Relaxed structures from a DFT study of these cases:
- tetrakis(dimethylamido)hafnium adsorbed on a full inhibitor layer of hexamethyldisilazane (bound by SiMe3(NHSiMe3) → Si2C6H18N* + ½ H2; 2.0 per nm²) on bare W(110)
- the reaction [C6H17NSi2]H* + Hf(NMe2)4 → [C6H17NSi2]Hf(NMe2)3* + HNMe2 (Hf(NMe2)4 = tetrakis(dimethylamido)hafnium) at a full inhibitor layer of hexamethyldisilazane (bound by SiMe3(NHSiMe3) → Si2C6H18N* + ½ H2; 2.0 per nm²) on bare W(110)
- the reaction Hf(NMe2)4 → C8H23HfN4* + H* (by C-H scission; Hf(NMe2)4 = tetrakis(dimethylamido)hafnium) at a full inhibitor layer of hexamethyldisilazane (bound by SiMe3(NHSiMe3) → Si2C6H18N* + ½ H2; 2.0 per nm²) on bare W(110)
- the reaction Hf(NMe2)4 → Hf(NMe2)3* + NMe2* (Hf(NMe2)4 = tetrakis(dimethylamido)hafnium) at a full inhibitor layer of hexamethyldisilazane (bound by SiMe3(NHSiMe3) → Si2C6H18N* + ½ H2; 2.0 per nm²) on bare W(110)
- the reaction Hf(NMe2)4 → C8H23HfN4* + H* (by C-H scission; Hf(NMe2)4 = tetrakis(dimethylamido)hafnium) at a full inhibitor layer of hexamethyldisilazane (bound by SiMe3(NHSiMe3) → Si2C6H18N* + ½ H2; 2.0 per nm²), less one molecule per cell, on bare W(110)

They can include metastable forms and reference structures, such as a clean host or a free molecule. Learned potentials proposed many of the starting structures, and made any amorphous part.

A slab (C26H78HfN7Si6W84, net moment 0.6 μB), relaxed in r2SCAN+rVV10 with the first 42 atoms held:
202
Lattice="12.9382 0 0 -5.9863 11.47 0 0 0 32.5" pbc="T T F"
W 3.862 0.273 6
W 11.586 0.819 6
W 6.373 1.365 6
W 1.159 1.912 6
W 8.883 2.458 6
W 3.669 3.004 6
W -1.545 3.55 6
W 6.179 4.096 6
W 0.965 4.643 6
W 8.69 5.189 6
W 3.476 5.735 6
W -1.738 6.281 6
W 5.986 6.827 6
W 0.772 7.374 6
W 8.497 7.92 6
W 3.283 8.466 6
W -1.931 9.012 6
W 5.793 9.558 6
W 0.579 10.104 6
W -4.635 10.651 6
W 3.09 11.197 6
W 0 0 8.235
W 7.724 0.546 8.235
W 2.51 1.092 8.235
W 10.235 1.639 8.235
W 5.021 2.185 8.235
W -0.193 2.731 8.235
W 7.531 3.277 8.235
W 2.317 3.823 8.235
W 10.042 4.37 8.235
W 4.828 4.916 8.235
W -0.386 5.462 8.235
W 7.338 6.008 8.235
W 2.124 6.554 8.235
W -3.09 7.101 8.235
W 4.635 7.647 8.235
W -0.579 8.193 8.235
W 7.145 8.739 8.235
W 1.931 9.285 8.235
W -3.283 9.832 8.235
W 4.441 10.378 8.235
W -0.772 10.924 8.235
W 0.955 4.645 10.45
W -4.641 10.632 10.446
W 3.854 0.264 10.481
W 11.582 0.803 10.49
W 6.375 1.348 10.462
W 1.163 1.91 10.468
W 8.864 2.459 10.468
W 3.669 3.009 10.469
W -1.556 3.536 10.475
W 6.177 4.091 10.478
W 8.692 5.197 10.463
W 3.471 5.73 10.47
W -1.738 6.282 10.474
W 5.984 6.832 10.469
W 0.78 7.365 10.457
W 8.499 7.93 10.48
W 3.291 8.488 10.482
W -1.934 9.007 10.486
W 5.794 9.565 10.479
W 0.58 10.1 10.478
W 3.098 11.218 10.515
W 2.516 1.056 12.601
W -0.111 2.777 12.631
W 7.503 3.285 12.589
W -0.379 5.46 12.633
W 7.342 5.999 12.633
W 2.12 6.561 12.601
W -3.115 7.045 12.645
W 4.642 7.629 12.626
W 7.161 8.738 12.631
W 1.918 9.284 12.606
W -0.78 10.957 12.639
W -5.965 11.455 12.629
W 7.688 0.546 12.726
W 4.984 2.184 12.663
W 2.369 3.813 12.678
W 10.068 4.38 12.65
W 4.849 4.964 12.656
W -0.626 8.159 12.657
W -3.271 9.811 12.712
W 10.221 1.645 12.781
W 4.41 10.318 12.807
H 9.84 3.053 13.966
C 12.052 1.371 14.088
C 3.962 3.678 14.331
C -1.654 9.627 14.373
H -0.534 2.4 14.506
H 4.618 2.749 14.588
H -1.09 8.651 14.617
H -0.833 10.418 14.563
H 6.91 0.21 14.745
H 4.66 4.538 14.653
H 1.451 9.313 14.946
Si 9.54 0.668 14.996
H 12.169 0.796 15.009
N 4.26 10.447 15.092
H 1.426 5.194 15.217
H 4.74 7.195 15.249
H 2.369 1.251 15.313
H 5.258 10.515 15.308
C 7.705 0.524 15.466
H -4.754 10.788 15.466
H 8.037 3.986 15.634
H 1.744 7.72 15.653
H 7.386 1.504 15.818
C 1.844 8.792 15.837
H 4.452 0.797 15.868
H 0.965 2.154 15.853
Si 2.941 3.607 15.932
H -4.736 9.077 15.878
H 7.515 6.54 16.001
C 2.022 1.981 16.052
N 1.877 4.95 16.103
H -0.723 6.491 16.093
Si -2.454 9.968 16.091
C -4.325 10.055 16.148
H -1.188 4.803 16.186
C 4.71 7.724 16.211
Si 3.619 9.228 16.223
H 1.609 11.278 16.284
H 10.257 2.644 16.353
H 9.183 6.112 16.372
H 5.74 7.974 16.483
C 10.177 1.573 16.555
H 1.157 9.063 16.647
C 4.413 0.05 16.663
C 7.685 3.951 16.664
C -0.813 5.645 16.78
C 8.192 6.254 16.817
H 11.163 1.221 16.87
H 4.314 7.009 16.941
H -0.543 11.238 16.889
H 2.111 1.525 17.04
H -2.069 7.806 16.976
H 7.296 3.025 17.071
H 4.791 4.658 17.179
H -4.627 10.292 17.175
H 4.899 2.899 17.282
C 4.205 3.743 17.303
N -1.969 8.773 17.255
H 9.493 1.44 17.399
N 7.728 5.023 17.455
Si 0.854 5.182 17.482
H -1.556 5.876 17.545
H 8.239 7.068 17.544
H 3.985 0.511 17.552
H 0.037 2.881 18.036
C 3.726 9.933 17.962
H 1.72 7.431 18.128
H 3.017 10.743 18.142
H 4.728 10.312 18.182
H 3.747 3.768 18.294
C 0.651 3.637 18.531
C 1.623 6.461 18.617
H 3.506 9.139 18.683
H 1.603 3.173 18.797
H 10.317 4.26 18.76
H 2.632 6.124 18.883
H 5.654 6.781 18.882
Si -1.851 9.018 18.971
H 0.629 9.214 19.119
H -0.119 10.813 19.079
H -3.232 11.118 19.172
H 6.412 8.316 19.301
H 5.077 1.853 19.384
H 6.843 1.975 19.368
H -4.206 9.674 19.443
H 0.156 3.907 19.467
H 1.068 6.6 19.548
C -0.223 9.799 19.472
H 10.606 2.756 19.639
Hf 7.393 4.832 19.554
H -1.22 6.678 19.59
H -2.978 6.887 19.596
C -3.225 10.122 19.621
C 6.059 7.364 19.724
C 10.306 3.808 19.755
C -2.025 7.37 19.839
C 5.945 2.23 19.945
N 5.86 3.659 20.174
N 8.998 3.921 20.367
H -1.865 4.308 20.361
N 7.118 6.633 20.398
H 5.216 7.586 20.394
H 3.763 3.684 20.463
H -0.152 9.862 20.562
H -3.112 10.255 20.701
H 5.998 1.669 20.89
H -2.007 7.518 20.923
C 4.694 4.006 20.954
H 4.637 5.086 21.105
H 8.081 8.299 21.271
H 9.203 2.177 21.546
C 7.649 7.327 21.546
C 8.951 3.242 21.648
H 4.713 3.527 21.945
H 8.434 6.731 22.013
H 7.952 3.312 22.086
H 6.867 7.517 22.295
H 9.665 3.681 22.359

A slab (C26H78HfN7Si6W84), relaxed in r2SCAN+rVV10 with the first 42 atoms held:
202
Lattice="12.9382 0 0 -5.9863 11.47 0 0 0 32.5" pbc="T T F"
W 3.862 0.273 6
W 11.586 0.819 6
W 6.373 1.365 6
W 1.159 1.912 6
W 8.883 2.458 6
W 3.669 3.004 6
W -1.545 3.55 6
W 6.179 4.096 6
W 0.965 4.643 6
W 8.69 5.189 6
W 3.476 5.735 6
W -1.738 6.281 6
W 5.986 6.827 6
W 0.772 7.374 6
W 8.497 7.92 6
W 3.283 8.466 6
W -1.931 9.012 6
W 5.793 9.558 6
W 0.579 10.104 6
W -4.635 10.651 6
W 3.09 11.197 6
W 0 0 8.235
W 7.724 0.546 8.235
W 2.51 1.092 8.235
W 10.235 1.639 8.235
W 5.021 2.185 8.235
W -0.193 2.731 8.235
W 7.531 3.277 8.235
W 2.317 3.823 8.235
W 10.042 4.37 8.235
W 4.828 4.916 8.235
W -0.386 5.462 8.235
W 7.338 6.008 8.235
W 2.124 6.554 8.235
W -3.09 7.101 8.235
W 4.635 7.647 8.235
W -0.579 8.193 8.235
W 7.145 8.739 8.235
W 1.931 9.285 8.235
W -3.283 9.832 8.235
W 4.441 10.378 8.235
W -0.772 10.924 8.235
W 3.856 0.268 10.47
W 11.587 0.803 10.493
W 6.367 1.367 10.468
W 1.168 1.911 10.479
W 8.859 2.45 10.46
W 3.668 3.015 10.481
W -1.556 3.544 10.478
W 6.179 4.098 10.465
W 0.964 4.633 10.473
W 8.702 5.19 10.468
W 3.459 5.733 10.456
W -1.725 6.267 10.458
W 5.988 6.842 10.471
W 0.769 7.369 10.458
W 8.503 7.924 10.477
W 3.297 8.488 10.473
W -1.936 8.994 10.477
W 5.791 9.567 10.483
W 0.587 10.113 10.463
W -4.638 10.623 10.474
W 3.098 11.212 10.509
W 2.538 1.096 12.609
W -0.148 2.776 12.637
W 7.537 3.299 12.616
W 10.011 4.401 12.613
W 4.879 4.933 12.611
W 7.354 6.004 12.627
W 2.156 6.548 12.555
W 4.685 7.628 12.633
W -0.592 8.213 12.589
W 1.917 9.269 12.607
W -0.809 10.916 12.587
W 7.692 0.542 12.729
W 10.211 1.65 12.718
W 4.999 2.19 12.657
W -0.386 5.47 12.671
W -3.106 7.119 12.67
W 7.172 8.723 12.691
W -3.29 9.829 12.72
W -5.972 11.464 12.651
W 2.324 3.802 12.767
W 4.405 10.31 12.802
C 11.944 1.379 14.074
C 5.526 3.48 14.417
H -0.535 2.392 14.471
H 5.453 4.642 14.507
C -3.976 8.531 14.482
H 6.652 0.302 14.566
H -3.539 7.466 14.613
H 0.603 6.126 14.68
H 7.838 8.351 14.661
Si 9.336 0.699 14.903
H 6.538 3.376 14.873
H 3.169 5.042 14.925
H 12.026 0.844 15.025
H -0.656 4.874 15.013
H 1.331 9.14 14.983
N 4.152 10.543 15.111
N 2.787 4.118 15.181
C 7.477 0.454 15.322
H 3.251 0.869 15.301
H 8.123 5.897 15.296
H 2.065 7.581 15.364
H -1.394 10.283 15.371
H 5.134 10.675 15.365
C 0.136 5.494 15.467
H 4.677 7.277 15.528
H -4.615 11.349 15.604
Si 4.202 3.149 15.722
H 7.182 1.367 15.845
C 1.901 8.588 15.751
H -1.14 8.671 16.019
H 1.361 11.074 15.993
C 3.76 1.397 16.108
H 0.747 2.033 16.153
H 9.42 2.796 16.16
H -0.349 6.189 16.155
H 6.698 6.42 16.222
Si -3.506 9.214 16.223
C -1.675 9.614 16.187
H 4.698 0.863 16.287
Si 1.425 4.424 16.292
H -2.479 5.172 16.297
C 7.645 5.888 16.284
H 5.818 8.382 16.275
Si 3.534 9.335 16.256
C 9.769 1.786 16.393
C 4.805 7.984 16.359
H 7.228 10.229 16.409
C -4.697 10.645 16.434
H 7.427 4.837 16.502
H 10.84 1.846 16.586
H 1.227 8.514 16.61
C 0.711 2.821 16.906
H 3.163 1.322 17.019
H -1.341 10.049 17.135
H -0.334 2.983 17.186
H 9.264 1.448 17.302
C 4.889 3.809 17.347
H 4.738 7.427 17.298
H 5.032 4.891 17.362
C -2.662 5.301 17.368
H -4.576 11.177 17.378
H 5.869 3.347 17.511
H 2.527 6.326 17.494
Si 8.826 6.481 17.61
N -3.698 8.156 17.602
H 1.238 2.462 17.791
H 10.005 4.319 17.766
C 1.994 5.416 17.779
H -1.717 5.58 17.833
C 3.276 10.14 17.933
H 2.358 10.733 17.959
H 6.786 8.697 18.149
H 4.264 3.527 18.197
H 4.096 10.795 18.227
H 1.096 5.717 18.324
H -1.285 7.62 18.28
H 2.624 4.855 18.469
H 0.352 9.259 18.531
H 3.188 9.361 18.697
H 6.032 10.203 18.698
H 4.848 0.809 18.797
C 6.473 9.25 19.031
H 2.655 1.594 19.114
H 1.026 7.73 19.113
N -1.097 7.902 19.242
H 7.8 4.969 19.253
C 8.035 6.038 19.261
C 0.252 8.485 19.289
H 7.104 6.584 19.43
H -0.659 10.711 19.447
H 1.335 0.486 19.537
H 5.668 8.686 19.531
Hf -3.369 9.121 19.539
N -2.735 11.076 19.486
C 4.624 0.059 19.572
C 2.375 0.735 19.742
H -0.366 5.971 19.791
N 7.592 9.468 19.91
H -2.107 6.217 20.035
H 8.672 6.207 20.133
C -1.132 6.696 20.09
H 0.426 8.925 20.272
H 4.837 0.531 20.545
H 2.447 1.078 20.787
H 6.621 11.029 20.956
H -0.954 6.987 21.122
C 7.135 10.074 21.147
N -3.066 8.549 21.505
H -1.33 9.738 21.629
H 6.418 9.425 21.672
H 8.135 7.426 21.84
H -4.965 10.27 21.818
C -3.883 7.714 22.35
C -1.966 9.108 22.257
H -3.361 6.79 22.657
H -1.321 8.335 22.711
H -2.323 9.737 23.089
H -4.167 8.236 23.278

A slab (C24H71HfN6Si6W84), relaxed in r2SCAN+rVV10 with the first 42 atoms held:
192
Lattice="12.9382 0 0 -5.9863 11.47 0 0 0 32.5" pbc="T T F"
W 3.862 0.273 6
W 11.586 0.819 6
W 6.373 1.365 6
W 1.159 1.912 6
W 8.883 2.458 6
W 3.669 3.004 6
W -1.545 3.55 6
W 6.179 4.096 6
W 0.965 4.643 6
W 8.69 5.189 6
W 3.476 5.735 6
W -1.738 6.281 6
W 5.986 6.827 6
W 0.772 7.374 6
W 8.497 7.92 6
W 3.283 8.466 6
W -1.931 9.012 6
W 5.793 9.558 6
W 0.579 10.104 6
W -4.635 10.651 6
W 3.09 11.197 6
W 0 0 8.235
W 7.724 0.546 8.235
W 2.51 1.092 8.235
W 10.235 1.639 8.235
W 5.021 2.185 8.235
W -0.193 2.731 8.235
W 7.531 3.277 8.235
W 2.317 3.823 8.235
W 10.042 4.37 8.235
W 4.828 4.916 8.235
W -0.386 5.462 8.235
W 7.338 6.008 8.235
W 2.124 6.554 8.235
W -3.09 7.101 8.235
W 4.635 7.647 8.235
W -0.579 8.193 8.235
W 7.145 8.739 8.235
W 1.931 9.285 8.235
W -3.283 9.832 8.235
W 4.441 10.378 8.235
W -0.772 10.924 8.235
W 3.856 0.27 10.468
W 11.587 0.804 10.493
W 6.368 1.365 10.471
W 1.167 1.913 10.48
W 8.859 2.449 10.46
W 3.667 3.018 10.483
W -1.558 3.543 10.477
W 6.177 4.096 10.466
W 0.966 4.636 10.478
W 8.701 5.188 10.467
W 3.458 5.735 10.46
W -1.723 6.269 10.458
W 5.988 6.84 10.472
W 0.77 7.371 10.461
W 8.502 7.923 10.471
W 3.296 8.486 10.476
W -1.935 8.995 10.474
W 5.788 9.567 10.48
W 0.588 10.113 10.465
W -4.639 10.624 10.47
W 3.098 11.213 10.511
W 2.538 1.098 12.607
W -0.15 2.783 12.639
W 7.538 3.293 12.614
W 10.014 4.4 12.61
W 4.876 4.932 12.616
W 7.354 5.999 12.626
W 2.148 6.551 12.577
W 4.68 7.625 12.635
W -0.585 8.212 12.599
W 1.921 9.266 12.606
W -0.803 10.917 12.587
W -5.971 11.465 12.648
W 7.702 0.536 12.735
W 10.218 1.646 12.72
W 4.997 2.189 12.658
W -0.389 5.475 12.663
W -3.104 7.119 12.656
W 7.168 8.725 12.681
W -3.29 9.834 12.699
W 2.321 3.81 12.776
W 4.41 10.307 12.804
C 11.968 1.38 14.077
C 5.529 3.476 14.413
C -4.008 8.534 14.43
H -0.497 2.39 14.476
H 5.445 4.635 14.511
H 6.705 0.233 14.616
H -3.586 7.464 14.579
H 7.804 8.377 14.631
Si 9.373 0.695 14.917
H 6.547 3.373 14.856
H 0.548 6.171 14.922
H 12.032 0.859 15.036
H 3.17 5.018 14.971
H -0.589 4.804 15.109
N 4.206 10.541 15.116
H 8.441 5.648 15.236
H 1.416 9.123 15.194
H 3.293 0.847 15.286
N 2.798 4.097 15.254
H -1.366 10.243 15.303
H 5.198 10.686 15.317
C 7.523 0.442 15.36
H 4.929 7.353 15.537
C 0.135 5.443 15.64
H 2.131 7.574 15.591
Si 4.227 3.126 15.737
H -4.619 11.379 15.679
H 6.94 6.445 15.764
H -1.166 8.566 15.798
H 7.213 1.366 15.853
C 2.007 8.595 15.955
C 3.8 1.365 16.101
H 9.407 2.806 16.147
C 7.772 5.818 16.089
Si -3.484 9.196 16.142
C -1.644 9.516 16.069
H 1.437 11.085 16.066
H 4.735 0.826 16.285
H 0.695 2.062 16.329
Si 3.677 9.345 16.322
C 9.807 1.816 16.384
Si 1.485 4.424 16.426
H 7.363 4.84 16.36
H -0.417 6.02 16.388
C 4.961 8.001 16.422
H 10.878 1.931 16.549
H 5.977 8.398 16.496
H 7.286 10.228 16.532
C -4.636 10.638 16.48
H -2.331 5.034 16.821
H 1.391 8.562 16.86
H 3.195 1.286 17.005
H -1.245 9.844 17.03
C 0.809 2.824 17.101
H 9.342 1.472 17.312
C 4.96 3.767 17.349
H 4.785 7.377 17.304
H 5.118 4.847 17.354
H -4.435 11.141 17.43
H -0.177 3.02 17.536
H 5.938 3.292 17.493
H 2.717 6.3 17.54
N -3.711 8.103 17.486
Si 8.713 6.444 17.577
C 10.122 5.224 17.78
H 1.441 2.413 17.891
C 2.116 5.45 17.869
C 3.595 10.196 17.992
H 9.732 4.267 18.138
H 2.704 10.818 18.098
H 4.351 3.505 18.217
H 4.466 10.83 18.17
H 1.253 5.852 18.411
H -2.06 5.561 18.489
H 5.468 0.049 18.561
H 2.712 4.875 18.577
H 6.413 9.191 18.806
H 3.569 9.441 18.783
H 6.656 6.807 18.962
H 3.424 1.278 19.073
H 7.274 5.163 19.104
C 7.569 6.215 19.057
H -0.73 7.614 19.109
H -0.353 9.841 19.1
C -0.83 10.796 19.333
Hf -3.351 8.929 19.377
N -2.273 10.675 19.392
H 2.036 0.425 19.77
C 3.127 0.478 19.768
C 6.497 9.513 19.845
H 6.121 10.544 19.91
H 8.024 6.46 20.02
H -0.805 6.155 20.096
C -0.958 7.244 20.116
N 7.865 9.427 20.291
H -0.415 11.145 20.291
H 5.827 8.883 20.45
N -2.313 7.584 20.498
H 3.454 0.796 20.771
H -0.212 7.666 20.806
H -2.671 5.855 21.654
C -2.695 6.952 21.739
C -4.902 9.885 21.657
H -5.235 10.926 21.782
H -3.71 7.238 22.024
H -3.846 9.846 21.953
H 7.473 9.266 22.369
H -2.024 7.229 22.566

A slab (C20H60HfN6Si4W84), relaxed in r2SCAN+rVV10 with the first 42 atoms held:
175
Lattice="12.9382 0 0 -5.9863 11.47 0 0 0 30" pbc="T T F"
W 3.862 0.273 6
W 11.586 0.819 6
W 6.373 1.365 6
W 1.159 1.912 6
W 8.883 2.458 6
W 3.669 3.004 6
W -1.545 3.55 6
W 6.179 4.096 6
W 0.965 4.643 6
W 8.69 5.189 6
W 3.476 5.735 6
W -1.738 6.281 6
W 5.986 6.827 6
W 0.772 7.374 6
W 8.497 7.92 6
W 3.283 8.466 6
W -1.931 9.012 6
W 5.793 9.558 6
W 0.579 10.104 6
W -4.635 10.651 6
W 3.09 11.197 6
W 0 0 8.235
W 7.724 0.546 8.235
W 2.51 1.092 8.235
W 10.235 1.639 8.235
W 5.021 2.185 8.235
W -0.193 2.731 8.235
W 7.531 3.277 8.235
W 2.317 3.823 8.235
W 10.042 4.37 8.235
W 4.828 4.916 8.235
W -0.386 5.462 8.235
W 7.338 6.008 8.235
W 2.124 6.554 8.235
W -3.09 7.101 8.235
W 4.635 7.647 8.235
W -0.579 8.193 8.235
W 7.145 8.739 8.235
W 1.931 9.285 8.235
W -3.283 9.832 8.235
W 4.441 10.378 8.235
W -0.772 10.924 8.235
W -4.646 10.637 10.441
W 3.845 0.262 10.451
W 11.587 0.811 10.493
W 6.375 1.361 10.453
W 1.166 1.924 10.489
W 8.867 2.457 10.459
W 3.664 3.009 10.468
W -1.557 3.541 10.483
W 6.179 4.104 10.453
W 0.955 4.639 10.474
W 8.703 5.206 10.479
W 3.461 5.713 10.485
W -1.737 6.28 10.478
W 5.989 6.839 10.481
W 0.779 7.356 10.451
W 8.499 7.937 10.502
W 3.292 8.478 10.478
W -1.932 8.992 10.476
W 5.795 9.564 10.495
W 0.586 10.103 10.464
W 3.099 11.215 10.506
W 0.021 0.007 12.629
W 2.552 1.089 12.594
W 5.054 2.168 12.551
W 7.552 3.276 12.575
W 10.056 4.374 12.636
W 4.851 4.902 12.632
W -0.382 5.486 12.642
W 7.318 6.008 12.613
W 2.113 6.53 12.606
W 4.618 7.626 12.605
W -0.619 8.179 12.622
W 1.934 9.274 12.593
W -0.758 10.929 12.604
W 7.706 0.547 12.726
W 10.231 1.637 12.732
W -0.146 2.795 12.679
W 7.122 8.762 12.74
W -3.293 9.843 12.705
W 2.333 3.813 12.837
W -3.153 7.051 12.788
W 4.399 10.314 12.797
C 11.986 1.331 14.086
C -1.501 9.669 14.129
H -0.439 2.353 14.496
H -1.113 8.633 14.483
H 4.931 3.816 14.588
H 6.691 0.231 14.679
H 6.287 8.612 14.763
H 1.258 9.484 14.812
Si 9.366 0.661 14.919
H 3.869 1.593 14.945
H 2.087 1.515 15.01
H -2.192 4.726 14.963
Si -3.983 8.972 14.956
H 11.984 0.851 15.065
N 2.872 3.491 15.077
H 6.662 6.016 15.074
N -3.326 7.271 15.063
H -1.431 10.206 15.079
N 4.129 10.455 15.098
H 9.36 3.7 15.339
H -2.336 7.336 15.312
H 4.633 7.263 15.267
C 7.499 0.554 15.381
C 2.97 2.056 15.391
C 4.165 4.116 15.371
H 4.082 5.201 15.391
H 5.093 10.575 15.416
H 1.494 7.866 15.49
C 7.122 8.85 15.465
H -0.299 5.349 15.607
H 7.213 1.553 15.714
C 9.994 4.492 15.741
C 1.614 8.929 15.697
H 7.07 4.498 15.857
C 7.171 5.583 15.95
H 6.893 9.831 15.892
Si 8.985 5.996 16.129
H -0.25 7.042 16.05
C 4.242 7.615 16.229
Si 3.38 9.259 16.179
H 1.422 11.332 16.221
H 4.605 3.76 16.31
H 7.03 8.103 16.255
H -3.185 10.882 16.401
H 3.051 1.862 16.484
H 10.838 2.023 16.468
C -0.233 6.028 16.474
H 3.456 6.914 16.531
H 0.912 9.207 16.49
H 0.845 0.714 16.558
C 9.894 1.492 16.551
H 10.552 4.081 16.582
C -3.35 9.813 16.558
Hf 1.619 3.886 16.834
H 6.606 5.905 16.83
H 9.136 2.195 16.896
H -2.402 9.38 16.886
H 5.043 7.58 16.968
H -1.136 5.89 17.083
N 0.965 5.763 17.242
H 9.989 0.721 17.316
H 12.241 0.646 17.418
H -4.068 9.699 17.375
C 0.321 1.055 17.451
N 0.308 2.501 17.539
H 3.964 5.526 17.911
C 9.217 6.561 17.907
C 3.429 9.847 17.965
H -2.722 6.943 18.122
H 8.504 7.35 18.161
H 1.071 7.658 18.164
H 2.749 10.671 18.185
H 0.814 0.598 18.325
H 4.436 10.145 18.273
N 2.95 3.729 18.358
C 1.043 6.59 18.422
H 5 4.24 18.539
H 11.387 2.625 18.556
C 4 4.695 18.615
H 9.028 5.721 18.583
H 3.138 9.002 18.597
C -0.507 2.945 18.664
H -0.498 4.036 18.747
H 1.937 6.355 19
H 0.168 6.444 19.077
H 2.231 1.923 19.163
H 3.984 2.139 19.29
C 3.015 2.659 19.334
H -0.131 2.536 19.614
H 3.912 5.11 19.63
H 2.904 3.045 20.358

A slab (C20H60HfN6Si4W84), relaxed in r2SCAN+rVV10 with the first 42 atoms held:
175
Lattice="12.9382 0 0 -5.9863 11.47 0 0 0 30" pbc="T T F"
W 3.862 0.273 6
W 11.586 0.819 6
W 6.373 1.365 6
W 1.159 1.912 6
W 8.883 2.458 6
W 3.669 3.004 6
W -1.545 3.55 6
W 6.179 4.096 6
W 0.965 4.643 6
W 8.69 5.189 6
W 3.476 5.735 6
W -1.738 6.281 6
W 5.986 6.827 6
W 0.772 7.374 6
W 8.497 7.92 6
W 3.283 8.466 6
W -1.931 9.012 6
W 5.793 9.558 6
W 0.579 10.104 6
W -4.635 10.651 6
W 3.09 11.197 6
W 0 0 8.235
W 7.724 0.546 8.235
W 2.51 1.092 8.235
W 10.235 1.639 8.235
W 5.021 2.185 8.235
W -0.193 2.731 8.235
W 7.531 3.277 8.235
W 2.317 3.823 8.235
W 10.042 4.37 8.235
W 4.828 4.916 8.235
W -0.386 5.462 8.235
W 7.338 6.008 8.235
W 2.124 6.554 8.235
W -3.09 7.101 8.235
W 4.635 7.647 8.235
W -0.579 8.193 8.235
W 7.145 8.739 8.235
W 1.931 9.285 8.235
W -3.283 9.832 8.235
W 4.441 10.378 8.235
W -0.772 10.924 8.235
W 0.776 7.361 10.446
W 3.844 0.268 10.463
W 11.582 0.805 10.493
W 6.37 1.368 10.464
W 1.16 1.904 10.469
W 8.859 2.45 10.458
W 3.67 3.008 10.468
W -1.56 3.537 10.47
W 6.176 4.099 10.46
W 0.965 4.639 10.469
W 8.7 5.204 10.474
W 3.475 5.733 10.465
W -1.732 6.279 10.475
W 5.994 6.843 10.481
W 8.505 7.932 10.504
W 3.293 8.484 10.479
W -1.933 8.995 10.482
W 5.798 9.563 10.497
W 0.586 10.109 10.466
W -4.649 10.629 10.45
W 3.098 11.215 10.506
W 2.542 1.117 12.607
W 5.016 2.202 12.615
W -0.15 2.781 12.639
W 7.538 3.283 12.596
W 10.055 4.361 12.601
W 4.823 4.913 12.632
W -0.39 5.478 12.635
W 7.318 5.999 12.604
W 2.114 6.538 12.604
W 4.625 7.621 12.605
W -0.607 8.183 12.621
W 1.936 9.276 12.591
W -0.769 10.952 12.61
W -5.952 11.462 12.636
W 7.702 0.553 12.744
W 10.234 1.627 12.734
W 2.331 3.835 12.659
W -3.295 9.837 12.71
W -3.135 7.014 12.798
W 7.141 8.752 12.777
W 4.402 10.311 12.806
C 11.995 1.357 14.085
C -1.494 9.67 14.118
H -0.463 2.36 14.488
H -1.074 8.657 14.491
H 6.689 0.235 14.642
H 6.296 8.418 14.702
Si 9.373 0.628 14.924
Si -3.974 8.88 14.949
H 1.246 9.388 14.897
H 12.056 0.818 15.034
N -3.192 7.234 15.069
H -1.431 10.234 15.054
N 4.131 10.42 15.124
H -2.189 7.399 15.189
H 2.265 3.811 15.34
C 7.506 0.516 15.359
H 1.917 2.07 15.447
H -2.044 4.141 15.444
H 7.973 4.193 15.436
H 4.587 7.113 15.361
C 7.14 8.607 15.417
H 5.095 10.544 15.441
H 1.505 7.765 15.532
H 7.216 1.495 15.744
H 7.028 5.639 15.701
C 1.631 8.824 15.761
C 1.939 3.006 16.033
H 6.84 9.489 15.991
C 7.851 5.045 16.11
H -1.083 5.463 16.081
H 7.096 7.736 16.07
H 4.596 3.39 16.238
Si 3.405 9.194 16.222
H 1.412 11.245 16.152
H 4.232 1.666 16.307
H 0.892 3.242 16.3
C -1.989 4.873 16.255
Si 9.452 5.984 16.314
C 4.303 7.561 16.321
H -3.351 10.918 16.251
H 9.309 2.589 16.399
C 9.846 1.64 16.453
H 10.906 1.871 16.541
C -3.411 9.852 16.487
H 0.955 9.072 16.589
H 3.596 6.863 16.781
H -2.422 9.53 16.819
C 4.153 2.608 16.874
H 1.434 5.797 16.981
H 5.182 7.608 16.963
H 7.531 4.669 17.088
N 2.78 2.913 17.201
H -1.855 4.329 17.195
H 0.964 0.534 17.342
H -4.1 9.722 17.323
H 9.519 1.126 17.361
H 12.147 0.363 17.528
H 0.017 6.613 17.661
H 4.747 2.518 17.786
C 0.991 6.162 17.912
C -3.524 6.824 17.988
C 3.447 9.888 17.964
C 0.154 0.518 18.074
H 8.552 7.483 18.112
H 2.738 10.703 18.121
H -2.624 7.416 18.174
H 4.44 10.249 18.242
H 1.626 6.981 18.291
H 3.184 9.087 18.663
H -5.688 11.099 18.712
N 0.137 1.738 18.845
Hf 1.588 3.186 18.808
H 9.356 6.057 18.765
N 0.858 5.098 18.875
H 10.991 1.739 19.237
C 11.957 1.774 19.763
H -0.88 5.836 19.846
C 0.159 5.541 20.063
H -0.967 2.69 20.361
H 11.979 0.924 20.464
N 2.675 2.932 20.506
H 0.656 6.408 20.525
H 3.271 4.946 20.596
H 2.245 0.892 20.744
H 0.13 4.75 20.82
C 3.399 4.011 21.149
C 2.806 1.689 21.237
H 4.477 3.799 21.206
H 3.856 1.37 21.309
H 3.047 4.177 22.178
H 2.426 1.782 22.266
